Relaxed point defects in Sr3Ge4Se (I4/mcm)

Each is one defect in a periodic cell, named by the atoms that it adds and removes. Nearby atoms may have rearranged, and its site needn't be the most stable one. Unless it was free, the lattice is the bulk crystal's, which may come from another functional.

One Se vacancy (Ge32Se7Sr24), relaxed in r2SCAN:
63
Lattice="-8.4272 -8.4272 0 0 -16.8543 0 -16.8543 -16.8543 12.3244" pbc="T T T"
Sr -6.932 -19.579 0
Sr -2.706 -18.361 0
Sr -5.703 -15.359 0
Sr -1.507 -14.148 0
Se -4.214 -12.641 0
Sr -6.92 -11.133 0
Sr -2.724 -9.922 0
Se 0 -8.427 0
Sr -5.721 -6.92 0
Sr -1.495 -5.703 0
Se -4.214 -4.214 0
Ge -7.523 -22.043 2.211
Ge -9.356 -20.155 2.222
Ge -5.127 -17.784 2.222
Ge -3.238 -15.95 2.211
Ge -7.498 -13.554 2.222
Ge -9.332 -11.666 2.211
Ge -5.189 -9.332 2.211
Ge -3.301 -7.498 2.222
Sr -8.427 -16.854 3.076
Sr -4.214 -12.641 3.081
Sr -8.427 -8.427 3.086
Sr -4.214 -4.214 3.081
Ge -11.711 -26.21 3.933
Ge -13.557 -24.338 3.904
Ge -9.356 -21.997 3.933
Ge -7.484 -20.151 3.904
Ge -11.724 -17.798 3.904
Ge -13.57 -15.925 3.933
Ge -9.37 -13.557 3.904
Ge -7.498 -11.711 3.933
Sr -15.357 -30.989 6.162
Sr -14.133 -26.774 6.162
Sr -11.147 -23.784 6.162
Sr -15.362 -22.56 6.162
Se -12.641 -21.068 6.162
Sr -9.92 -19.576 6.162
Sr -14.135 -18.352 6.162
Se -8.427 -16.854 6.162
Sr -11.149 -15.362 6.162
Se -12.641 -12.641 6.162
Sr -9.925 -11.147 6.162
Se -8.427 -8.427 6.162
Ge -17.783 -30.425 8.392
Ge -15.911 -28.578 8.42
Ge -11.711 -26.21 8.392
Ge -13.557 -24.338 8.42
Ge -17.798 -21.985 8.42
Ge -15.925 -20.138 8.392
Ge -11.724 -17.798 8.42
Ge -13.57 -15.925 8.392
Sr -16.854 -25.281 9.249
Sr -12.641 -21.068 9.244
Sr -16.854 -16.854 9.239
Sr -12.641 -12.641 9.244
Ge -21.981 -34.638 10.102
Ge -20.093 -32.804 10.113
Ge -15.95 -30.47 10.113
Ge -17.784 -28.582 10.102
Ge -22.043 -26.186 10.113
Ge -20.155 -24.352 10.102
Ge -15.925 -21.981 10.102
Ge -17.759 -20.093 10.113
